Relaxed surfaces of Ba3B14 (P4/mmm)

Miller indices refer to the conventional cell with roughly a = 4.3 Å, c = 35.6 Å. A slab's termination, or an adsorbate's site, needn't be the most stable one. Unless it was free, the lattice is the bulk crystal's, which may come from another functional.

A (001) slab (42 B and 9 Ba atoms), relaxed in r2SCAN+rVV10 with the first 40 atoms held:
51
Lattice="4.2606 0 0 0 4.2606 0 0 0 48.4258" pbc="T T F"
B 2.13 2.13 12.926
B 2.13 0.875 14.18
B 0.875 2.13 14.18
B 3.386 2.13 14.18
B 2.13 3.386 14.18
B 2.13 2.13 15.434
Ba 0 0 16.322
B 2.13 2.13 17.184
B 2.13 0.875 18.439
B 0.875 2.13 18.439
B 3.386 2.13 18.439
B 2.13 3.386 18.439
B 2.13 2.13 19.694
Ba 0 0 20.572
B 2.13 2.13 21.444
B 2.13 0.875 22.698
B 0.875 2.13 22.698
B 3.385 2.13 22.698
B 2.13 3.385 22.698
B 2.13 2.13 23.953
Ba 0 0 24.825
B 2.13 2.13 25.703
B 2.13 0.875 26.958
B 0.875 2.13 26.958
B 3.386 2.13 26.958
B 2.13 3.386 26.958
B 2.13 2.13 28.213
Ba 0 0 29.075
B 2.13 2.13 29.962
B 2.13 0.875 31.217
B 0.875 2.13 31.217
B 3.386 2.13 31.217
B 2.13 3.386 31.217
B 2.13 2.13 32.471
Ba 0 0 33.322
B 2.13 2.13 34.224
B 2.13 0.877 35.486
B 0.877 2.13 35.486
B 3.384 2.13 35.486
B 2.13 3.384 35.486
Ba 0 0 7.816
B 2.13 2.13 8.643
B 2.13 0.876 9.908
B 0.876 2.13 9.908
B 3.385 2.13 9.908
B 2.13 3.385 9.908
B 2.13 2.13 11.17
Ba 0 0 12.061
B 2.13 2.13 36.764
Ba 0 0 37.462
Ba 2.13 2.13 40.269

A (113) slab (168 B and 36 Ba atoms), relaxed in r2SCAN+rVV10 with the first 78 atoms held:
204
Lattice="6.0254 0 0 3.0127 36.7824 0 0 0 27.4265" pbc="T T F"
B 2.126 20.468 11.491
B 3.899 20.468 11.491
Ba 3.013 12.124 11.57
B 6.025 36.734 11.592
B 5.138 33.603 11.714
B 6.913 33.603 11.714
B 0.886 9.957 11.935
B 5.139 9.957 11.935
B 3.9 29.17 11.867
B 8.15 29.17 11.867
B 3.013 26.04 11.989
B 2.125 5.515 12.086
B 3.9 5.515 12.086
B 3.013 2.384 12.209
Ba 6.025 26.9 12.207
Ba 6.025 15.06 12.314
Ba 6.025 3.219 12.421
B 3.013 27.736 12.419
B 2.125 24.605 12.541
B 3.9 24.605 12.541
B 3.013 4.08 12.639
B 5.139 20.163 12.693
B 6.912 20.163 12.693
B 2.125 0.95 12.761
B 3.9 0.95 12.761
B 3.9 33.299 12.914
B 8.151 33.299 12.914
B 3.013 30.169 13.036
B 2.126 9.652 13.137
B 3.899 9.652 13.137
Ba 3.013 17.996 13.058
B 6.025 18.71 13.239
B 3.013 6.512 13.255
Ba 6.025 31.02 13.252
Ba 6.025 7.337 13.464
B 3.013 31.865 13.466
B 3.9 28.734 13.588
B 8.15 28.734 13.588
B 3.013 8.211 13.686
B 5.138 24.301 13.741
B 6.913 24.301 13.741
B 2.125 5.078 13.808
B 3.9 5.078 13.808
B 6.025 21.169 13.862
B 0.888 0.646 13.96
B 5.138 0.646 13.96
Ba 3.013 22.043 14.084
B 3.013 34.297 14.082
B 3.013 10.67 14.309
B 6.025 22.868 14.293
Ba 6.025 35.142 14.297
B 5.139 19.728 14.412
B 6.912 19.728 14.412
Ba 6.025 11.384 14.49
B 3.013 35.994 14.512
B 3.9 32.863 14.634
B 8.151 32.863 14.634
B 5.138 28.43 14.787
B 6.913 28.43 14.787
B 2.126 9.216 14.855
B 3.899 9.216 14.855
B 6.025 25.3 14.91
B 0.888 4.775 15.007
B 5.138 4.775 15.007
B 6.025 1.644 15.129
Ba 3.013 26.16 15.128
Ba 3.013 14.32 15.234
Ba 3.013 2.479 15.341
B 6.025 26.996 15.34
B 5.138 23.865 15.462
B 6.913 23.865 15.462
B 6.025 3.34 15.559
B 2.126 19.423 15.613
B 3.899 19.423 15.613
B 0.888 0.209 15.681
B 5.138 0.209 15.681
B 5.138 32.559 15.834
B 6.913 32.559 15.834
B 5.224 25.741 7.966
B 6.826 25.741 7.966
Ba 3.013 23.385 8.131
B 0.799 2.092 8.188
B 5.227 2.092 8.188
B 2.238 6.455 8.284
B 3.787 6.455 8.284
B 3.013 11.782 8.32
Ba 6.025 12.528 8.286
B 6.025 22.622 8.304
Ba 6.025 36.533 8.313
B 6.025 24.287 8.418
B 3.013 35.756 8.473
B 6.025 0.647 8.609
B 5.216 21.296 8.791
B 6.835 21.296 8.791
Ba 3.013 16.528 8.875
B 5.231 29.883 9.017
B 6.819 29.883 9.017
B 3.867 34.531 9.025
B 8.184 34.531 9.025
B 0.882 6.249 9.136
B 5.143 6.249 9.136
B 6.025 26.786 9.082
Ba 3.013 27.641 9.122
B 2.131 10.807 9.163
B 3.894 10.807 9.163
B 6.025 3.143 9.296
Ba 3.013 3.846 9.402
B 6.025 28.438 9.497
B 6.025 4.806 9.73
B 2.139 20.86 9.747
B 3.886 20.86 9.747
B 5.17 25.327 9.688
B 6.88 25.327 9.688
B 0.851 1.658 9.905
B 5.174 1.658 9.905
B 5.133 34.011 9.982
B 6.917 34.011 9.982
Ba 6.025 18.838 10.069
B 6.025 30.938 10.124
B 0.892 10.353 10.209
B 5.133 10.353 10.209
Ba 3.013 31.759 10.16
B 6.025 7.245 10.344
B 3.013 19.419 10.354
Ba 3.013 8.129 10.545
B 6.025 32.602 10.55
B 5.175 29.454 10.737
B 6.876 29.454 10.737
B 6.025 8.929 10.761
B 2.135 25.037 10.82
B 3.89 25.037 10.82
B 0.902 5.812 10.881
B 5.123 5.812 10.881
B 3.013 21.893 10.925
B 2.134 1.375 11.042
B 3.891 1.375 11.042
B 6.025 35.038 11.172
Ba 6.025 22.796 11.252
B 6.025 11.416 11.354
B 3.013 23.599 11.358
Ba 3.013 35.907 11.488
Ba 6.025 17.171 15.817
B 6.025 29.435 15.966
B 0.892 8.916 16.064
B 5.134 8.916 16.064
Ba 3.013 30.25 16.058
B 6.025 5.777 16.168
B 3.013 17.95 16.16
Ba 3.013 6.561 16.267
B 6.025 31.129 16.385
B 5.148 27.998 16.512
B 6.903 27.998 16.512
B 6.025 7.475 16.604
B 2.162 23.571 16.592
B 3.863 23.571 16.592
B 0.878 4.34 16.737
B 5.148 4.34 16.737
B 3.013 20.416 16.787
B 5.173 36.722 16.822
B 6.878 36.722 16.822
B 6.025 33.568 17.006
B 6.025 9.939 17.228
Ba 6.025 21.293 17.162
B 3.013 22.089 17.205
B 2.118 18.987 17.324
B 3.907 18.987 17.324
Ba 3.013 34.399 17.398
B 6.025 35.241 17.45
Ba 3.013 10.522 17.513
B 3.866 27.707 17.646
B 8.185 27.707 17.646
B 5.133 32.153 17.57
B 6.917 32.153 17.57
B 0.876 8.474 17.797
B 5.149 8.474 17.797
B 3.013 24.583 17.832
B 2.09 4.014 17.923
B 3.935 4.014 17.923
B 3.013 0.978 18.086
Ba 6.025 25.392 18.204
B 3.013 26.236 18.246
Ba 6.025 1.735 18.32
B 3.013 2.669 18.272
B 5.157 18.458 18.307
B 6.894 18.458 18.307
B 2.217 23.139 18.314
B 3.808 23.139 18.314
B 3.862 31.63 18.524
B 8.188 31.63 18.524
B 5.225 36.306 18.545
B 6.826 36.306 18.545
Ba 6.025 13.092 18.571
B 2.2 7.992 18.754
B 3.825 7.992 18.754
B 3.013 5.037 18.903
B 3.013 28.718 18.938
B 6.025 17.387 19.064
B 3.013 30.392 19.069
Ba 3.013 16.773 19.192
Ba 6.025 29.615 19.222
Ba 6.025 5.949 19.307
B 3.013 6.667 19.294
B 3.814 27.27 19.368
B 8.237 27.27 19.368

A (100) slab (126 B and 27 Ba atoms), relaxed in r2SCAN+rVV10 with the first 51 atoms held:
153
Lattice="4.2606 0 0 0 35.6547 0 0 0 27.707" pbc="T T F"
Ba 0 2.126 12.161
Ba 0 6.376 12.161
Ba 0 10.624 12.161
Ba 0 14.798 12.161
Ba 0 20.856 12.161
Ba 0 25.031 12.161
Ba 0 29.279 12.161
Ba 0 33.529 12.161
B 2.13 0 13.036
B 2.13 4.259 13.036
B 2.13 8.519 13.035
B 2.13 12.787 13.037
B 2.13 22.867 13.037
B 2.13 27.136 13.035
B 2.13 31.395 13.036
B 0.875 0 14.291
B 3.385 0 14.291
B 2.13 1.255 14.291
B 2.13 3.005 14.291
B 0.875 4.259 14.291
B 3.386 4.259 14.291
B 2.13 5.514 14.291
B 2.13 7.264 14.291
B 0.875 8.519 14.291
B 3.386 8.519 14.291
B 2.13 9.773 14.291
B 2.13 11.526 14.291
B 0.877 12.787 14.291
B 3.384 12.787 14.291
B 2.13 14.062 14.291
Ba 2.13 17.827 14.291
B 2.13 21.592 14.291
B 0.877 22.867 14.291
B 3.384 22.867 14.291
B 2.13 24.129 14.291
B 2.13 25.882 14.291
B 0.875 27.136 14.291
B 3.386 27.136 14.291
B 2.13 28.391 14.291
B 2.13 30.14 14.291
B 0.875 31.395 14.291
B 3.386 31.395 14.291
B 2.13 32.65 14.291
B 2.13 34.4 14.291
B 2.13 0 15.546
B 2.13 4.259 15.546
B 2.13 8.519 15.546
B 2.13 12.787 15.544
B 2.13 22.867 15.544
B 2.13 27.136 15.546
B 2.13 31.395 15.546
Ba 0 2.117 7.923
Ba 0 6.344 7.924
Ba 0 10.55 7.929
Ba 0 14.643 7.885
Ba 0 21.012 7.885
Ba 0 25.104 7.929
Ba 0 29.311 7.924
Ba 0 33.537 7.923
B 2.13 0 8.75
B 2.13 4.254 8.75
B 2.13 12.758 8.75
B 2.13 22.897 8.75
B 2.13 31.4 8.75
B 2.13 8.506 8.75
B 2.13 27.149 8.75
B 0.876 0 10.02
B 3.384 0 10.02
B 2.13 1.253 10.019
B 2.13 3.001 10.019
B 0.876 4.254 10.02
B 3.384 4.254 10.02
B 2.13 5.506 10.02
B 2.13 7.253 10.02
B 0.876 8.504 10.02
B 3.385 8.504 10.02
B 2.13 9.756 10.021
B 2.13 11.505 10.009
B 0.877 12.761 10.015
B 3.384 12.761 10.015
B 2.13 14.04 9.985
Ba 2.13 17.827 9.981
B 2.13 21.615 9.985
B 0.877 22.893 10.015
B 3.384 22.893 10.015
B 2.13 24.15 10.009
B 2.13 25.899 10.021
B 0.876 27.151 10.02
B 3.385 27.151 10.02
B 2.13 28.402 10.02
B 2.13 30.149 10.02
B 0.876 31.401 10.02
B 3.384 31.401 10.02
B 2.13 32.653 10.019
B 2.13 34.402 10.019
B 2.13 0 11.281
B 2.13 4.255 11.282
B 2.13 8.509 11.283
B 2.13 12.784 11.269
B 2.13 22.87 11.269
B 2.13 27.146 11.283
B 2.13 31.4 11.282
Ba 0 2.135 16.414
Ba 0 6.408 16.419
Ba 0 10.684 16.426
Ba 0 14.919 16.396
Ba 0 20.735 16.396
Ba 0 24.971 16.426
Ba 0 29.247 16.419
Ba 0 33.52 16.414
B 2.13 0 17.316
B 2.13 4.284 17.317
B 2.13 8.582 17.324
B 2.13 12.868 17.292
B 2.13 22.787 17.292
B 2.13 27.073 17.324
B 2.13 31.371 17.317
B 2.13 14.29 18.398
B 2.13 21.365 18.398
B 0.83 0 18.495
B 3.431 0 18.495
B 2.13 1.307 18.498
B 2.13 2.979 18.502
B 0.83 4.285 18.495
B 3.431 4.285 18.495
B 2.13 5.595 18.497
B 2.13 7.274 18.512
B 0.829 8.582 18.501
B 3.431 8.582 18.501
B 2.13 9.904 18.517
B 2.13 11.602 18.514
B 0.828 12.9 18.454
B 3.432 12.9 18.454
B 0.828 22.755 18.454
B 3.432 22.755 18.454
B 2.13 24.053 18.514
B 2.13 25.75 18.517
B 0.829 27.073 18.501
B 3.431 27.073 18.501
B 2.13 28.381 18.512
B 2.13 30.059 18.497
B 0.83 31.369 18.495
B 3.431 31.369 18.495
B 2.13 32.676 18.502
B 2.13 34.348 18.498
Ba 2.13 17.827 18.895
B 2.13 13.002 19.404
B 2.13 22.653 19.404
B 2.13 0 19.469
B 2.13 4.288 19.469
B 2.13 8.585 19.475
B 2.13 27.07 19.475
B 2.13 31.367 19.469

A (101) slab (126 B and 27 Ba atoms), relaxed in r2SCAN+rVV10 with the first 75 atoms held:
153
Lattice="4.2606 0 0 0 35.9084 0 0 0 30.894" pbc="T T F"
B 0.875 3.471 12.276
B 3.386 3.471 12.276
B 2.13 4.717 12.425
B 2.13 30.772 12.512
B 2.13 6.454 12.633
Ba 0 24.349 12.626
B 0.875 7.7 12.782
B 3.386 7.7 12.782
B 2.13 8.945 12.931
B 2.13 35.001 13.017
B 2.13 10.686 13.139
Ba 0 28.566 13.13
B 2.13 22.096 13.24
B 0.877 11.939 13.288
B 3.384 11.939 13.288
B 2.13 13.205 13.44
B 2.13 3.322 13.523
Ba 0 32.786 13.634
B 2.13 26.335 13.744
Ba 2.13 16.943 13.886
B 2.13 7.551 14.029
Ba 0 1.1 14.139
B 2.13 30.564 14.25
B 2.13 20.682 14.333
B 2.13 11.79 14.533
B 0.877 21.948 14.484
B 3.384 21.948 14.484
Ba 0 5.32 14.643
B 2.13 23.2 14.634
B 2.13 24.941 14.842
B 2.13 34.793 14.755
B 0.875 26.186 14.991
B 3.386 26.186 14.991
Ba 0 9.538 15.147
B 2.13 27.432 15.14
B 2.13 3.114 15.261
B 2.13 29.169 15.347
B 0.875 30.415 15.496
B 3.386 30.415 15.496
Ba 0 13.683 15.642
B 2.13 31.661 15.645
B 2.13 21.799 15.729
B 2.13 7.344 15.766
B 2.13 33.399 15.853
B 0.875 34.645 16.002
B 3.385 34.645 16.002
B 2.13 26.037 16.237
B 2.13 35.89 16.15
B 2.13 11.582 16.274
B 2.13 1.72 16.358
Ba 0 19.698 16.361
B 0.875 2.966 16.507
B 3.386 2.966 16.507
B 2.13 4.212 16.656
B 2.13 30.266 16.743
B 2.13 5.949 16.863
Ba 0 23.843 16.856
B 0.875 7.195 17.012
B 3.386 7.195 17.012
B 2.13 8.44 17.161
B 2.13 34.496 17.248
B 2.13 10.18 17.369
Ba 0 28.061 17.36
B 0.877 11.433 17.519
B 3.384 11.433 17.519
B 2.13 21.591 17.47
B 2.13 12.699 17.67
B 2.13 2.817 17.753
Ba 0 32.281 17.865
B 2.13 25.829 17.975
Ba 2.13 16.438 18.117
B 2.13 7.046 18.259
Ba 0 0.594 18.369
B 2.13 30.059 18.48
B 2.13 20.176 18.564
Ba 0 21.055 7.819
Ba 0 24.964 8.446
Ba 0 29.113 8.932
B 2.13 22.666 8.999
Ba 2.13 17.921 9.423
Ba 0 33.303 9.431
B 2.13 26.866 9.497
Ba 0 1.602 9.935
B 2.13 21.224 10.043
B 2.13 31.082 9.998
B 0.875 22.495 10.246
B 3.385 22.495 10.246
Ba 0 5.804 10.44
B 2.13 23.747 10.397
B 2.13 35.305 10.503
B 2.13 25.474 10.612
B 0.876 26.717 10.758
B 3.385 26.717 10.758
Ba 0 9.992 10.949
B 2.13 27.958 10.905
B 2.13 3.627 11.013
B 2.13 29.688 11.109
B 0.876 30.932 11.259
B 3.384 30.932 11.259
Ba 0 14.053 11.394
B 2.13 32.174 11.408
B 2.13 7.852 11.519
B 2.13 22.313 11.483
B 2.13 33.91 11.615
B 0.876 35.155 11.764
B 3.384 35.155 11.764
B 2.13 0.49 11.913
B 2.13 12.084 12.039
B 2.13 26.559 12.01
B 2.13 2.229 12.12
Ba 0 20.218 12.144
B 2.13 11.299 18.745
B 0.834 21.481 18.653
B 3.426 21.481 18.653
B 2.13 22.763 18.785
Ba 0 4.841 18.875
B 2.13 24.408 19.003
B 2.13 34.292 19.007
B 0.831 25.701 19.153
B 3.429 25.701 19.153
B 2.13 26.986 19.302
Ba 0 9.08 19.387
B 2.13 2.618 19.512
B 2.13 28.633 19.504
B 2.13 21.359 19.63
B 0.831 29.924 19.66
B 3.43 29.924 19.66
B 2.13 31.212 19.815
B 2.13 6.867 20.027
Ba 0 13.303 20.011
B 2.13 32.86 20.022
B 2.13 25.582 20.121
B 0.83 34.151 20.18
B 3.43 34.151 20.18
B 2.13 35.443 20.336
B 2.13 1.187 20.533
B 2.13 11.066 20.466
B 2.13 29.804 20.627
B 0.83 2.479 20.684
B 3.431 2.479 20.684
B 2.13 3.775 20.839
B 2.13 5.43 21.042
B 2.13 34.034 21.147
B 0.83 6.722 21.197
B 3.431 6.722 21.197
B 2.13 8.025 21.378
B 2.13 9.698 21.538
B 0.833 10.977 21.641
B 3.428 10.977 21.641
B 2.13 2.367 21.652
B 2.13 12.333 21.707
B 2.13 6.604 22.165
B 2.13 10.986 22.606

A (203) slab (210 B and 45 Ba atoms), relaxed in r2SCAN+rVV10 with the first 162 atoms held:
255
Lattice="4.2606 0 0 0 72.4459 0 0 0 31.1675" pbc="T T F"
B 2.13 63.417 12.205
B 2.13 70.788 12.251
Ba 2.13 16.42 12.438
Ba 0 28.068 12.362
B 2.13 40.147 12.363
B 2.13 47.527 12.412
Ba 0 4.773 12.515
B 2.13 57.759 12.465
B 2.13 65.139 12.514
B 2.13 34.498 12.625
B 2.13 41.87 12.672
B 0.875 66.374 12.735
B 3.386 66.374 12.735
B 2.13 25.804 12.845
B 0.875 43.105 12.893
B 3.386 43.105 12.893
B 2.13 2.535 13.003
Ba 0 55.624 12.973
B 2.13 67.609 12.957
B 2.13 20.126 13.103
Ba 0 32.251 13.112
B 2.13 44.339 13.114
B 2.13 61.96 13.22
Ba 0 8.954 13.264
B 0.877 21.381 13.328
B 3.384 21.381 13.328
B 2.13 69.332 13.265
B 2.13 38.691 13.377
B 2.13 46.064 13.423
B 0.875 70.567 13.487
B 3.385 70.567 13.487
B 2.13 22.623 13.55
B 2.13 29.997 13.597
B 0.877 47.306 13.646
B 3.384 47.306 13.646
Ba 0 59.734 13.709
B 2.13 71.802 13.708
B 2.13 6.728 13.754
B 2.13 24.348 13.86
Ba 0 36.436 13.862
B 2.13 48.561 13.871
B 2.13 1.078 14.017
Ba 0 13.063 14.001
B 2.13 66.153 13.971
B 0.875 25.583 14.081
B 3.386 25.583 14.081
B 2.13 42.883 14.129
B 0.875 2.313 14.238
B 3.386 2.313 14.238
B 2.13 57.449 14.191
B 2.13 26.818 14.302
B 2.13 34.189 14.348
B 2.13 3.549 14.46
B 2.13 10.929 14.509
Ba 2.13 52.267 14.535
Ba 0 63.915 14.459
B 2.13 21.16 14.562
B 2.13 28.54 14.611
Ba 0 40.62 14.612
B 2.13 70.345 14.722
B 2.13 5.271 14.768
B 0.875 29.775 14.832
B 3.386 29.775 14.832
B 2.13 47.085 14.88
B 2.13 61.651 14.942
B 0.875 6.506 14.99
B 3.386 6.506 14.99
Ba 0 19.026 15.07
B 2.13 31.01 15.054
B 2.13 38.382 15.1
B 2.13 7.74 15.211
B 2.13 55.973 15.2
Ba 0 68.098 15.209
B 2.13 25.361 15.317
B 2.13 32.733 15.362
Ba 0 44.801 15.361
B 0.877 57.228 15.425
B 3.384 57.228 15.425
B 2.13 2.092 15.474
B 2.13 9.465 15.52
B 0.875 33.968 15.584
B 3.385 33.968 15.584
B 2.13 58.47 15.647
B 0.877 10.708 15.743
B 3.384 10.708 15.743
B 2.13 65.844 15.694
Ba 0 23.135 15.806
B 2.13 35.203 15.805
B 2.13 42.575 15.851
B 2.13 11.962 15.968
B 2.13 60.195 15.956
Ba 0 72.283 15.959
B 2.13 29.554 16.068
B 2.13 36.925 16.114
Ba 0 48.91 16.098
B 2.13 6.284 16.226
B 0.875 61.43 16.178
B 3.386 61.43 16.178
B 2.13 20.851 16.287
B 0.875 38.16 16.335
B 3.386 38.16 16.335
B 2.13 62.665 16.399
B 2.13 70.036 16.445
Ba 2.13 15.668 16.632
Ba 0 27.316 16.556
B 2.13 39.396 16.557
B 2.13 46.776 16.606
Ba 0 4.021 16.709
B 2.13 57.007 16.658
B 2.13 64.387 16.708
B 2.13 33.746 16.819
B 2.13 41.118 16.865
B 0.875 65.622 16.929
B 3.386 65.622 16.929
B 2.13 10.486 16.977
B 2.13 25.052 17.039
B 0.875 42.353 17.087
B 3.386 42.353 17.087
B 2.13 1.783 17.197
Ba 0 54.873 17.167
B 2.13 66.857 17.151
B 2.13 19.374 17.296
Ba 0 31.499 17.306
B 2.13 43.587 17.308
B 2.13 61.208 17.413
Ba 0 8.202 17.458
B 0.877 20.629 17.521
B 3.384 20.629 17.521
B 2.13 68.58 17.459
B 2.13 37.939 17.571
B 2.13 45.313 17.617
B 2.13 21.871 17.744
B 0.875 69.815 17.681
B 3.385 69.815 17.681
B 2.13 29.245 17.79
B 0.877 46.555 17.84
B 3.384 46.555 17.84
B 2.13 5.976 17.948
Ba 0 58.982 17.903
B 2.13 71.05 17.902
B 2.13 23.597 18.053
Ba 0 35.685 18.056
B 2.13 47.81 18.065
B 2.13 0.327 18.211
Ba 0 12.311 18.195
B 2.13 65.401 18.165
B 0.875 24.831 18.274
B 3.386 24.831 18.274
B 2.13 42.132 18.323
B 0.875 1.562 18.432
B 3.386 1.562 18.432
B 2.13 26.066 18.496
B 2.13 33.438 18.542
B 2.13 2.797 18.654
B 2.13 10.177 18.703
Ba 2.13 51.516 18.729
Ba 0 63.163 18.653
B 2.13 20.408 18.755
B 2.13 27.788 18.805
Ba 0 39.868 18.806
B 2.13 69.593 18.916
B 2.13 4.519 18.962
B 2.13 22.141 8.277
Ba 0 56.71 8.73
B 2.13 26.491 8.981
B 2.13 20.741 9.086
B 0.833 22.087 9.24
B 3.428 22.087 9.24
B 2.13 23.361 9.421
Ba 0 60.564 9.574
B 2.13 25.025 9.68
B 2.13 30.703 9.734
Ba 0 37.102 9.709
B 0.829 26.317 9.939
B 3.431 26.317 9.939
B 2.13 58.247 10.001
Ba 2.13 53.497 10.126
B 2.13 27.601 10.169
B 2.13 34.958 10.298
Ba 0 64.672 10.299
B 2.13 21.925 10.405
Ba 0 41.342 10.44
B 2.13 29.249 10.46
Ba 0 19.66 10.733
B 0.83 30.538 10.691
B 3.431 30.538 10.691
B 2.13 62.415 10.731
B 2.13 31.834 10.904
B 2.13 39.127 10.885
B 2.13 56.751 10.964
Ba 0 68.825 11.05
B 2.13 26.103 11.095
B 2.13 33.502 11.161
Ba 0 45.5 11.196
B 0.874 58.009 11.238
B 3.386 58.009 11.238
B 0.856 34.733 11.429
B 3.405 34.733 11.429
B 2.13 59.25 11.455
B 2.13 66.598 11.488
Ba 0 23.846 11.604
B 2.13 43.329 11.641
B 2.13 35.991 11.683
Ba 0 0.584 11.813
B 2.13 60.959 11.763
B 2.13 30.335 11.851
B 2.13 37.688 11.939
Ba 0 49.536 11.884
B 0.875 62.193 11.98
B 3.386 62.193 11.98
B 2.13 21.587 12.114
B 0.875 38.92 12.135
B 3.386 38.92 12.135
B 0.832 29.068 18.97
B 3.428 29.068 18.97
B 0.833 5.8 19.126
B 3.428 5.8 19.126
B 2.13 46.353 19.059
B 2.13 30.342 19.175
B 2.13 24.652 19.261
B 2.13 37.639 19.315
B 2.13 1.382 19.424
B 2.13 7.086 19.367
Ba 0 67.458 19.388
B 2.13 31.966 19.478
Ba 0 44.092 19.568
B 2.13 8.739 19.659
B 0.831 33.242 19.712
B 3.43 33.242 19.712
B 0.831 10.002 19.853
B 3.429 10.002 19.853
B 2.13 28.921 19.944
B 2.13 34.518 19.939
B 2.13 11.36 19.994
B 2.13 5.65 20.107
B 2.13 41.847 20.075
B 2.13 36.15 20.245
Ba 0 48.29 20.446
B 0.83 37.428 20.477
B 3.43 37.428 20.477
B 2.13 33.066 20.67
B 2.13 38.713 20.709
B 2.13 9.956 20.812
B 2.13 46.019 20.762
B 2.13 40.353 21.006
B 0.83 41.633 21.233
B 3.431 41.633 21.233
B 2.13 37.258 21.436
B 2.13 42.925 21.491
B 2.13 44.588 21.75
B 0.833 45.861 21.927
B 3.428 45.861 21.927
B 2.13 47.212 22.076
B 2.13 41.462 22.194
B 2.13 45.812 22.889
